Relaxed crystal structures

AgHgAsSe3 (Cc), relaxed in r2SCAN+rVV10:
{"group": "Cc", "cell": {"a": 6.989, "b": 11.719, "c": 8.02, "beta": 116.22}, "sites": [["As", "4a", 0, 0.1521, 0], ["Ag", "4a", 0.9783, 0.4881, 0.9605], ["Hg", "4a", 1.0063, 0.8221, 0.9947], ["Se", "4a", 0.3821, 0.1317, 0.1591], ["Se", "4a", 0.9522, 0.2972, 0.1995], ["Se", "4a", 0.9078, 0.9936, 0.1416]]}

AgHgAsTe3 (Cc), relaxed in r2SCAN+rVV10:
{"group": "Cc", "cell": {"a": 7.526, "b": 12.484, "c": 8.379, "beta": 116.85}, "sites": [["As", "4a", 0, 0.1525, 0], ["Ag", "4a", 0.9915, 0.4892, 0.973], ["Hg", "4a", 0.0261, 0.8218, 1.0118], ["Te", "4a", 0.3901, 0.1322, 0.168], ["Te", "4a", 0.9606, 0.3033, 0.2093], ["Te", "4a", 0.9101, 0.9917, 0.1527]]}

TlAg2AsSe4 (I-42m), relaxed in r2SCAN+rVV10:
{"group": "I-42m", "cell": {"a": 7.083, "c": 8.247}, "sites": [["Tl", "2a", 0, 0, 0], ["Ag", "4d", 0, 0.5, 0.25], ["As", "2b", 0, 0, 0.5], ["Se", "8i", 0.1961, 0.1961, 0.3459]]}

Cs3Ag3BiAs (R3m), relaxed in r2SCAN+rVV10:
{"group": "R3m", "cell": {"a": 6.559, "c": 22.538}, "sites": [["Cs", "3a", 0, 0, 0.09], ["Cs", "3a", 0, 0, 0.9152], ["Cs", "3a", 0, 0, 0.5001], ["Ag", "9b", 0.5115, 0.4885, 0.0092], ["As", "3a", 0, 0, 0.7575], ["Bi", "3a", 0, 0, 0.2589]]}

TlAgAsTe2 (P21/c), relaxed in r2SCAN+rVV10:
{"group": "P2_1/c", "cell": {"a": 8.602, "b": 5.451, "c": 12.628, "beta": 89.55}, "sites": [["Tl", "4e", 0.0465, 0.2542, 0.1476], ["Ag", "4e", 0.4416, -0.0097, 0.8077], ["As", "4e", 0.3987, 0.6342, 0.9643], ["Te", "4e", 0.2063, 0.2137, 0.4082], ["Te", "4e", 0.285, 0.7608, 0.1503]]}
